Relaxed crystal structures

BaDy2O4 (Pnma), relaxed in r2SCAN:
{"group": "Pnma", "cell": {"a": 10.409, "b": 3.454, "c": 12.111}, "sites": [["Ba", "4c", 0.753, 0.25, 0.6489], ["Dy", "4c", 0.4224, 0.25, 0.1093], ["Dy", "4c", 0.4257, 0.25, 0.6109], ["O", "4c", 0.2097, 0.25, 0.1591], ["O", "4c", 0.1159, 0.25, 0.4817], ["O", "4c", 0.5184, 0.25, 0.7828], ["O", "4c", 0.4295, 0.25, 0.4257]]}

Sr2SiO4 (P21/c), relaxed in r2SCAN:
{"group": "P2_1/n", "cell": {"a": 5.666, "b": 7.088, "c": 9.754, "beta": 93.08}, "sites": [["Sr", "4e", 0.2629, 0.342, 0.5774], ["Sr", "4e", 0.2725, 0.0012, 0.3029], ["Si", "4e", 0.2422, 0.7784, 0.5809], ["O", "4e", 0.279, 0.0041, 0.5708], ["O", "4e", 0.1878, 0.6827, 0.4284], ["O", "4e", 0.4867, 0.6769, 0.6409], ["O", "4e", 0.0232, 0.7288, 0.6767]]}

Eu2SiO4 (P21/c), relaxed in r2SCAN:
{"group": "P2_1/n", "cell": {"a": 5.655, "b": 7.07, "c": 9.693, "beta": 93.69}, "sites": [["Eu", "4e", 0.2661, 0.3427, 0.5756], ["Eu", "4e", 0.2782, -0.0002, 0.3022], ["Si", "4e", 0.2413, 0.7797, 0.5819], ["O", "4e", 0.2819, 0.0053, 0.5685], ["O", "4e", 0.1763, 0.6828, 0.4293], ["O", "4e", 0.4889, 0.6762, 0.6389], ["O", "4e", 0.0267, 0.7362, 0.682]]}

La2BeO4 (P21/c), relaxed in r2SCAN:
{"group": "P2_1/n", "cell": {"a": 5.514, "b": 6.844, "c": 9.46, "beta": 92.13}, "sites": [["La", "4e", 0.2562, 0.3579, 0.5843], ["La", "4e", 0.2683, -0.0034, 0.317], ["Be", "4e", 0.2414, 0.7816, 0.5844], ["O", "4e", 0.2735, 0.0165, 0.575], ["O", "4e", 0.1808, 0.6736, 0.4245], ["O", "4e", 0.4991, 0.6732, 0.636], ["O", "4e", 0.0202, 0.7269, 0.6843]]}

PbIn2O4 (Pnma), relaxed in r2SCAN:
{"group": "Pnma", "cell": {"a": 9.954, "b": 3.282, "c": 11.655}, "sites": [["Pb", "4c", 0.7531, 0.25, 0.6452], ["In", "4c", 0.4192, 0.25, 0.1087], ["In", "4c", 0.4285, 0.25, 0.6133], ["O", "4c", 0.2063, 0.25, 0.1534], ["O", "4c", 0.1169, 0.25, 0.4805], ["O", "4c", 0.5247, 0.25, 0.7815], ["O", "4c", 0.4208, 0.25, 0.4277]]}

Sr2SiO4 (P21/c), relaxed in r2SCAN:
{"group": "P2_1/a", "cell": {"a": 14.164, "b": 5.669, "c": 9.741, "beta": 89.93}, "sites": [["Sr", "4e", 0.0814, 0.7389, 0.4185], ["Sr", "4e", 0.1716, 0.2306, 0.9237], ["Sr", "4e", 0.2491, 0.2224, 0.3034], ["Sr", "4e", 1.0018, 0.7585, 0.8017], ["Si", "4e", 0.139, 0.2483, 0.5838], ["Si", "4e", 0.109, 0.7353, 0.0839], ["O", "4e", 0.2504, 0.3026, 0.5635], ["O", "4e", 0.0867, 0.1901, 0.4366], ["O", "4e", 0.0889, 0.4906, 0.6414], ["O", "4e", 0.1201, 0.0323, 0.6903], ["O", "4e", 0.9958, 0.7458, 0.0667], ["O", "4e", 0.1625, 0.7051, 0.9344], ["O", "4e", 0.1475, 0.9819, 0.1498], ["O", "4e", 0.1419, 0.5167, 0.1822]]}

Sr2SiO4 (Pna21), relaxed in r2SCAN:
{"group": "Pna2_1", "cell": {"a": 14.135, "b": 5.688, "c": 9.744}, "sites": [["Sr", "4a", 0.2043, 0.7251, 0.421], ["Sr", "4a", 0.3737, 0.2312, 0.3026], ["Sr", "4a", 0.0446, 0.2311, 0.576], ["Sr", "4a", 0.8759, 0.7806, 0.6982], ["Si", "4a", 0.2638, 0.2355, 0.5843], ["Si", "4a", 0.9843, 0.7363, 0.4176], ["O", "4a", 0.3754, 0.2901, 0.5652], ["O", "4a", 0.211, 0.178, 0.437], ["O", "4a", 0.2143, 0.4777, 0.641], ["O", "4a", 0.2424, 0.0217, 0.6914], ["O", "4a", 0.8717, 0.6996, 0.4372], ["O", "4a", 0.0374, 0.7719, 0.5667], ["O", "4a", 0.0306, 0.5003, 0.3478], ["O", "4a", 0.0084, 0.9654, 0.324]]}

Nd2BeO4 (Pna21), relaxed in r2SCAN:
{"group": "Pna2_1", "cell": {"a": 13.371, "b": 5.466, "c": 9.263}, "sites": [["Nd", "4a", 0.1943, 0.7255, 0.421], ["Nd", "4a", 0.3747, 0.2215, 0.3258], ["Nd", "4a", 0.0567, 0.2157, 0.5891], ["Nd", "4a", 0.8757, 0.7775, 0.6927], ["Be", "4a", 0.2665, 0.2328, 0.595], ["Be", "4a", 0.9839, 0.7385, 0.4256], ["O", "4a", 0.3845, 0.284, 0.5825], ["O", "4a", 0.2082, 0.1652, 0.4361], ["O", "4a", 0.2124, 0.4912, 0.6414], ["O", "4a", 0.2363, 0.0174, 0.7074], ["O", "4a", 0.8656, 0.7023, 0.4383], ["O", "4a", 0.0413, 0.7757, 0.5861], ["O", "4a", 0.0364, 0.488, 0.3603], ["O", "4a", 0.015, 0.9761, 0.3368]]}

Sm2BeO4 (Pna21), relaxed in PBEsol:
{"group": "Pna2_1", "cell": {"a": 13.087, "b": 5.412, "c": 9.071}, "sites": [["Sm", "4a", 0.1937, 0.7211, 0.421], ["Sm", "4a", 0.3745, 0.2173, 0.3233], ["Sm", "4a", 0.0567, 0.2093, 0.5862], ["Sm", "4a", 0.8757, 0.7838, 0.6927], ["Be", "4a", 0.2666, 0.2281, 0.5932], ["Be", "4a", 0.9828, 0.7352, 0.4246], ["O", "4a", 0.3854, 0.2921, 0.5778], ["O", "4a", 0.2061, 0.1548, 0.4334], ["O", "4a", 0.21, 0.4881, 0.6392], ["O", "4a", 0.2379, 0.0129, 0.711], ["O", "4a", 0.863, 0.6936, 0.4418], ["O", "4a", 0.0424, 0.7782, 0.585], ["O", "4a", 0.037, 0.4826, 0.3583], ["O", "4a", 0.0116, 0.9738, 0.3311]]}

Nd2BeO4 (P21/c), relaxed in r2SCAN:
{"group": "P2_1/n", "cell": {"a": 5.475, "b": 6.726, "c": 9.274, "beta": 93.67}, "sites": [["Nd", "4e", 0.2591, 0.3603, 0.5808], ["Nd", "4e", 0.2777, 0.9962, 0.3159], ["Be", "4e", 0.24, 0.7835, 0.584], ["O", "4e", 0.284, 0.0184, 0.5735], ["O", "4e", 0.1704, 0.6727, 0.4215], ["O", "4e", 0.5022, 0.6677, 0.6338], ["O", "4e", 0.0204, 0.7358, 0.6865]]}

Sr2SiO4 (Pnma), relaxed in r2SCAN:
{"group": "Pbnm", "cell": {"a": 5.253, "b": 11.794, "c": 7.246}, "sites": [["Sr", "4a", 0, 0, 0], ["Sr", "4c", 0.9873, 0.2829, 0.25], ["Si", "4c", 0.4308, 0.0983, 0.25], ["O", "4c", 0.7412, 0.0931, 0.25], ["O", "4c", 0.308, 0.969, 0.25], ["O", "8d", 0.311, 0.1625, 0.0676]]}

Sr2SiO4 (C2/c), relaxed in r2SCAN:
{"group": "C2/c", "cell": {"a": 9.744, "b": 5.64, "c": 14.946, "beta": 89.82}, "sites": [["Sr", "4a", 0, 0, 0], ["Sr", "4e", 0, 0.9317, 0.25], ["Sr", "8f", 0.3294, -0.0556, 0.3792], ["Si", "8f", 0.3255, -0.0361, 0.1297], ["O", "8f", 0.3244, 0.1181, 0.2221], ["O", "8f", 0.1682, 0.8774, 0.1092], ["O", "8f", 0.3738, 0.146, 0.0503], ["O", "8f", 0.4275, 0.7321, 0.135]]}
